Relaxed structures: P6/mmm BaAg5(10-10) on P213 CoSi(100)

3 cells of BaAg5(10-10) on 4 of CoSi(100), with [0001] along [010]; the film is strained by +0.2% and −3.6% in the plane and +2.7% along its normal. The learned potential PET-MAD placed the film on the substrate, for up to three pairs of terminations. DFT then relaxed up to 6 Å on each side of the interface, with the rest of the substrate held and the rest of the film rigid, and the same atoms of each slab alone.

The interface (45 Ag, 9 Ba, 48 Co and 48 Si atoms), relaxed in r2SCAN+rVV10:
150
Lattice="4.3759 0 0 0 17.5035 0 0 0 40.32" pbc="T T F"
Co 0.473 1.757 6.748
Si 2.671 2.561 6.682
Co 0.473 6.132 6.748
Si 2.671 6.937 6.682
Co 0.473 10.508 6.748
Si 2.671 11.313 6.682
Co 0.473 14.884 6.748
Si 2.671 15.689 6.682
Si 0.418 3.941 7.325
Si 0.418 8.317 7.325
Si 0.418 12.693 7.325
Si 0.418 17.069 7.325
Co 2.644 0.418 7.558
Co 2.644 4.793 7.558
Co 2.644 9.169 7.558
Co 2.644 13.545 7.558
Si 3.968 1.772 8.824
Co 1.739 2.651 8.837
Si 3.968 6.148 8.824
Co 1.739 7.027 8.837
Si 3.968 10.524 8.824
Co 1.739 11.402 8.837
Si 3.968 14.9 8.824
Co 1.739 15.778 8.837
Si 1.769 0.405 9.638
Si 1.769 4.781 9.638
Si 1.769 9.157 9.638
Si 1.769 13.533 9.638
Co 3.916 3.902 9.718
Co 3.916 8.278 9.718
Co 3.916 12.653 9.718
Co 3.916 17.029 9.718
Co 0.455 1.722 10.97
Si 2.596 2.591 11.011
Co 0.455 6.098 10.97
Si 2.596 6.967 11.011
Co 0.455 10.474 10.97
Si 2.596 11.343 11.011
Co 0.455 14.849 10.97
Si 2.596 15.719 11.011
Si 0.41 3.966 11.825
Si 0.41 8.342 11.825
Si 0.41 12.718 11.825
Si 0.41 17.094 11.825
Co 2.644 0.456 11.871
Co 2.644 4.832 11.871
Co 2.644 9.207 11.871
Co 2.644 13.583 11.871
Co 1.732 2.644 13.148
Co 1.732 7.019 13.148
Co 1.732 11.395 13.148
Co 1.732 15.771 13.148
Si 3.966 1.778 13.193
Si 3.966 6.154 13.193
Si 3.966 10.53 13.193
Si 3.966 14.906 13.193
Si 1.774 0.402 14.011
Co 3.922 3.91 14.046
Si 1.781 4.779 13.995
Si 1.787 9.161 14.009
Si 1.779 13.533 14.02
Co 3.936 8.3 14.057
Co 3.918 12.672 14.068
Co 3.914 17.041 14.061
Co 0.458 1.714 15.334
Co 0.479 6.103 15.31
Co 0.462 10.478 15.335
Co 0.455 14.835 15.345
Si 2.604 2.588 15.385
Si 2.623 6.976 15.363
Si 2.599 11.352 15.392
Si 2.598 15.713 15.402
Co 2.609 0.462 16.246
Si 0.407 3.958 16.171
Co 2.644 4.842 16.191
Si 0.433 8.351 16.221
Co 2.657 9.204 16.221
Si 0.391 12.719 16.246
Si 0.375 17.086 16.212
Co 2.63 13.582 16.279
Co 1.715 2.62 17.503
Co 1.775 6.976 17.474
Co 1.721 11.371 17.503
Co 1.692 15.744 17.498
Si 4.009 6.174 17.605
Si 3.93 10.54 17.609
Si 3.945 1.79 17.691
Si 3.934 14.885 17.709
Co 3.874 3.996 18.273
Si 1.686 4.786 18.27
Co 3.792 17.104 18.322
Si 1.633 0.431 18.381
Co 3.973 8.307 18.389
Si 1.818 9.058 18.369
Co 3.885 12.692 18.442
Si 1.682 13.497 18.456
Ag 0.607 10.487 19.965
Ag 2.858 6.144 20.117
Ag 0.795 16.002 20.107
Ag 2.817 2.621 20.215
Ag 0.676 4.362 20.547
Ag 2.942 14.526 20.553
Ag 2.791 8.881 20.863
Ag 2.822 11.711 20.927
Ag 2.931 17.448 20.94
Ag 0.614 7.246 21.482
Ag 0.675 13.204 21.518
Ag 0.651 1.598 21.628
Ag 2.758 7.337 23.296
Ag 2.803 13.23 23.349
Ag 2.795 1.502 23.352
Ba 0.467 10.235 23.361
Ba 0.638 16.108 23.4
Ba 0.398 4.445 23.528
Ag 0.588 1.515 25.105
Ag 0.588 7.349 25.105
Ag 0.588 13.184 25.105
Ag 2.776 0.056 25.968
Ag 2.776 2.973 25.968
Ag 2.776 5.891 25.968
Ag 2.776 8.808 25.968
Ag 2.776 11.725 25.968
Ag 2.776 14.642 25.968
Ag 0.588 4.432 26.831
Ag 0.588 10.266 26.831
Ag 0.588 16.101 26.831
Ba 0.588 1.515 28.557
Ag 2.776 4.432 28.557
Ba 0.588 7.349 28.557
Ag 2.776 10.266 28.557
Ba 0.588 13.184 28.557
Ag 2.776 16.101 28.557
Ag 0.587 4.432 30.289
Ag 0.587 10.267 30.289
Ag 0.587 16.101 30.289
Ag 2.774 0.037 31.133
Ag 2.774 2.992 31.138
Ag 2.774 5.871 31.133
Ag 2.774 8.827 31.138
Ag 2.774 11.706 31.133
Ag 2.774 14.661 31.138
Ag 0.586 1.516 31.926
Ag 0.586 7.35 31.926
Ag 0.586 13.185 31.926
Ag 2.773 1.511 33.632
Ag 2.773 7.346 33.632
Ag 2.773 13.18 33.632
Ba 0.593 4.429 33.762
Ba 0.593 10.264 33.762
Ba 0.593 16.098 33.762

The strained slab of P6/mmm BaAg5(10-10) alone (45 Ag and 9 Ba atoms), relaxed in r2SCAN+rVV10:
54
Lattice="4.3759 0 0 0 17.5035 0 0 0 26.88" pbc="T T F"
Ag 0.638 4.43 6.606
Ag 0.638 10.263 6.606
Ag 0.638 16.097 6.606
Ag 2.826 0.014 7.418
Ag 2.826 3.008 7.418
Ag 2.826 5.851 7.416
Ag 2.826 8.841 7.417
Ag 2.826 11.685 7.415
Ag 2.826 14.675 7.416
Ag 0.638 1.511 8.052
Ag 0.638 7.346 8.056
Ag 0.638 13.18 8.055
Ag 2.826 1.511 9.893
Ba 0.638 4.427 9.874
Ag 2.826 7.346 9.894
Ba 0.633 10.263 9.873
Ag 2.826 13.18 9.893
Ba 0.638 16.097 9.873
Ag 0.639 1.511 11.611
Ag 0.639 7.345 11.611
Ag 0.639 13.18 11.611
Ag 2.827 0.052 12.474
Ag 2.827 2.969 12.474
Ag 2.827 5.886 12.474
Ag 2.827 8.804 12.474
Ag 2.827 11.721 12.474
Ag 2.827 14.638 12.474
Ag 0.639 4.428 13.337
Ag 0.639 10.262 13.337
Ag 0.639 16.097 13.337
Ba 0.639 1.511 15.064
Ag 2.827 4.428 15.064
Ba 0.639 7.345 15.064
Ag 2.827 10.262 15.064
Ba 0.639 13.18 15.064
Ag 2.827 16.097 15.064
Ag 0.637 4.428 16.796
Ag 0.637 10.263 16.796
Ag 0.637 16.097 16.796
Ag 2.825 0.033 17.64
Ag 2.825 2.988 17.645
Ag 2.825 5.867 17.64
Ag 2.825 8.823 17.645
Ag 2.825 11.701 17.64
Ag 2.825 14.657 17.645
Ag 0.636 1.512 18.432
Ag 0.636 7.346 18.432
Ag 0.636 13.181 18.432
Ag 2.824 1.507 20.139
Ag 2.824 7.341 20.139
Ag 2.824 13.176 20.139
Ba 0.643 4.425 20.268
Ba 0.643 10.259 20.268
Ba 0.643 16.094 20.268

The interface (45 Ag, 9 Ba, 48 Co and 48 Si atoms), relaxed in r2SCAN+rVV10:
150
Lattice="4.3759 0 0 0 17.5035 0 0 0 40.96" pbc="T T F"
Si 2.671 2.561 6.707
Si 2.671 6.937 6.707
Si 2.671 11.313 6.707
Si 2.671 15.689 6.707
Co 0.473 1.757 6.773
Co 0.473 6.132 6.773
Co 0.473 10.508 6.773
Co 0.473 14.884 6.773
Si 0.418 3.941 7.35
Si 0.418 8.317 7.35
Si 0.418 12.693 7.35
Si 0.418 17.069 7.35
Co 2.644 0.418 7.583
Co 2.644 4.793 7.583
Co 2.644 9.169 7.583
Co 2.644 13.545 7.583
Si 3.968 1.772 8.849
Si 3.968 6.148 8.849
Si 3.968 10.524 8.849
Si 3.968 14.9 8.849
Co 1.739 2.651 8.862
Co 1.739 7.027 8.862
Co 1.739 11.402 8.862
Co 1.739 15.778 8.862
Si 1.769 0.405 9.663
Co 3.916 3.902 9.743
Si 1.769 4.781 9.663
Co 3.916 8.278 9.743
Si 1.769 9.157 9.663
Co 3.916 12.653 9.743
Si 1.769 13.533 9.663
Co 3.916 17.029 9.743
Co 0.455 1.722 10.995
Si 2.596 2.591 11.036
Co 0.455 6.098 10.995
Si 2.596 6.967 11.036
Co 0.455 10.474 10.995
Si 2.596 11.343 11.036
Co 0.455 14.849 10.995
Si 2.596 15.719 11.036
Co 2.644 0.456 11.896
Si 0.41 3.966 11.85
Co 2.644 4.832 11.896
Si 0.41 8.342 11.85
Co 2.644 9.207 11.896
Si 0.41 12.718 11.85
Co 2.644 13.583 11.896
Si 0.41 17.094 11.85
Si 3.966 1.778 13.218
Co 1.732 2.644 13.172
Si 3.966 6.154 13.218
Co 1.732 7.019 13.172
Si 3.966 10.53 13.218
Co 1.732 11.395 13.172
Si 3.966 14.906 13.218
Co 1.732 15.771 13.172
Si 1.771 0.411 14.02
Si 1.77 4.787 14.03
Si 1.782 9.156 14.039
Si 1.789 13.531 14.038
Co 3.913 3.924 14.074
Co 3.924 8.292 14.095
Co 3.931 12.665 14.087
Co 3.913 17.042 14.066
Co 0.442 1.728 15.345
Si 2.59 2.603 15.406
Co 0.453 6.106 15.364
Si 2.594 6.978 15.421
Co 0.476 10.47 15.366
Si 2.621 11.343 15.418
Co 0.464 14.841 15.353
Si 2.608 15.715 15.423
Co 2.613 0.463 16.223
Si 0.372 3.968 16.217
Si 0.434 12.718 16.238
Si 0.413 17.085 16.168
Co 2.6 4.835 16.254
Si 0.4 8.345 16.269
Co 2.633 9.208 16.28
Co 2.66 13.582 16.271
Co 1.677 2.62 17.51
Co 1.72 6.989 17.549
Co 1.76 11.382 17.536
Co 1.7 15.762 17.528
Si 3.94 6.171 17.649
Si 3.9 1.773 17.692
Si 4.001 10.525 17.676
Si 3.953 14.889 17.733
Co 3.854 17.072 18.244
Si 1.617 0.444 18.328
Co 3.824 3.929 18.344
Si 1.613 4.749 18.371
Co 3.881 8.346 18.434
Si 1.705 9.141 18.428
Co 3.964 12.723 18.386
Si 1.772 13.542 18.432
Ag 1.154 2.711 20.257
Ba 3.047 11.244 20.744
Ag 0.91 13.97 20.74
Ba 3.462 5.696 20.804
Ag 0.999 8.451 20.754
Ba 3.488 17.011 20.776
Ag 3.282 2.586 22.163
Ag 3.202 8.43 22.517
Ag 3.152 14.189 22.496
Ag 1.082 1.15 23.128
Ag 1.08 3.983 23.159
Ag 1.046 6.934 23.35
Ag 1 9.846 23.348
Ag 0.968 12.767 23.35
Ag 1.019 15.692 23.312
Ag 3.22 17.206 24.137
Ag 3.231 5.409 24.163
Ag 3.182 11.309 24.175
Ba 3.199 2.56 25.871
Ag 1.012 5.477 25.871
Ba 3.199 8.395 25.871
Ag 1.012 11.312 25.871
Ba 3.199 14.229 25.871
Ag 1.012 17.146 25.871
Ag 3.199 5.477 27.597
Ag 3.199 11.312 27.597
Ag 3.199 17.146 27.597
Ag 1.012 1.101 28.46
Ag 1.012 4.019 28.46
Ag 1.012 6.936 28.46
Ag 1.012 9.853 28.46
Ag 1.012 12.77 28.46
Ag 1.012 15.688 28.46
Ag 3.199 2.56 29.324
Ag 3.199 8.395 29.324
Ag 3.199 14.229 29.324
Ag 1.01 2.561 31.03
Ba 3.193 5.477 31.038
Ag 1.01 8.395 31.03
Ba 3.193 11.311 31.038
Ag 1.01 14.23 31.03
Ba 3.193 17.146 31.038
Ag 3.194 2.562 32.852
Ag 3.194 8.396 32.852
Ag 3.194 14.231 32.852
Ag 1.009 1.067 33.503
Ag 1.007 4.055 33.504
Ag 1.009 6.902 33.503
Ag 1.007 9.889 33.504
Ag 1.009 12.736 33.503
Ag 1.007 15.724 33.504
Ag 3.194 5.479 34.322
Ag 3.194 11.313 34.322
Ag 3.194 17.148 34.322

The strained slab of P6/mmm BaAg5(10-10) alone (45 Ag and 9 Ba atoms), relaxed in r2SCAN+rVV10:
54
Lattice="4.3759 0 0 0 17.5035 0 0 0 26.88" pbc="T T F"
Ba 3.185 5.487 6.586
Ba 3.185 11.321 6.586
Ba 3.185 17.155 6.586
Ag 0.995 2.569 6.71
Ag 0.995 8.404 6.71
Ag 0.995 14.238 6.71
Ag 3.183 2.57 8.421
Ag 3.183 8.404 8.421
Ag 3.183 14.239 8.421
Ag 0.995 1.09 9.2
Ag 0.995 4.05 9.2
Ag 0.995 6.925 9.2
Ag 0.995 9.885 9.2
Ag 0.995 12.759 9.2
Ag 0.995 15.719 9.2
Ag 3.183 5.487 10.077
Ag 3.183 11.322 10.077
Ag 3.183 17.156 10.077
Ba 3.184 2.57 11.817
Ag 0.996 5.487 11.817
Ba 3.184 8.405 11.817
Ag 0.996 11.322 11.817
Ba 3.184 14.239 11.817
Ag 0.996 17.156 11.817
Ag 3.184 5.487 13.543
Ag 3.184 11.322 13.543
Ag 3.184 17.156 13.543
Ag 0.996 1.111 14.407
Ag 0.996 4.029 14.407
Ag 0.996 6.946 14.407
Ag 0.996 9.863 14.407
Ag 0.996 12.78 14.407
Ag 0.996 15.698 14.407
Ag 3.184 2.57 15.27
Ag 3.184 8.405 15.27
Ag 3.184 14.239 15.27
Ag 0.994 2.571 16.977
Ba 3.178 5.487 16.985
Ag 0.994 8.405 16.977
Ba 3.178 11.321 16.985
Ag 0.994 14.24 16.977
Ba 3.178 17.156 16.985
Ag 3.179 2.572 18.798
Ag 3.179 8.406 18.798
Ag 3.179 14.241 18.798
Ag 0.993 1.077 19.449
Ag 0.993 6.912 19.449
Ag 0.993 12.746 19.449
Ag 0.992 4.065 19.45
Ag 0.992 9.899 19.45
Ag 0.992 15.734 19.45
Ag 3.179 5.489 20.268
Ag 3.179 11.323 20.268
Ag 3.179 17.158 20.268
